Relaxed surfaces of SiTe (R3m)

Miller indices refer to the conventional cell with roughly a = 4.0 Å, c = 10.4 Å. A slab's termination, or an adsorbate's site, needn't be the most stable one. Unless it was free, the lattice is the bulk crystal's, which may come from another functional.

A (11-20) slab (8 Si and 8 Te atoms), relaxed in r2SCAN+rVV10:
16
Lattice="4.1779 0 0 0.2202 5.826 0 0 0 28.4923" pbc="T T F"
Te 4.079 2.654 7.054
Si 4.019 0.045 7.336
Si 2.046 2.861 8.831
Te 2.11 5.62 9.097
Te 4.121 2.708 11.15
Si 4.117 0.049 11.396
Si 2.13 2.935 13.01
Te 2.146 5.634 13.24
Te 4.125 2.721 15.252
Si 4.109 0.022 15.482
Si 2.138 2.962 17.096
Te 2.142 5.621 17.342
Te 4.089 2.707 19.395
Si 4.245 5.774 19.661
Si 2.041 2.958 21.156
Te 2.1 5.567 21.438
